Relaxed crystal structures

SrZn2As2 (I4/mmm), relaxed in r2SCAN:
{"group": "I4/mmm", "cell": {"a": 4.029, "c": 13.392}, "sites": [["Sr", "2a", 0, 0, 0], ["Zn", "4d", 0, 0.5, 0.25], ["As", "4e", 0, 0, 0.367]]}
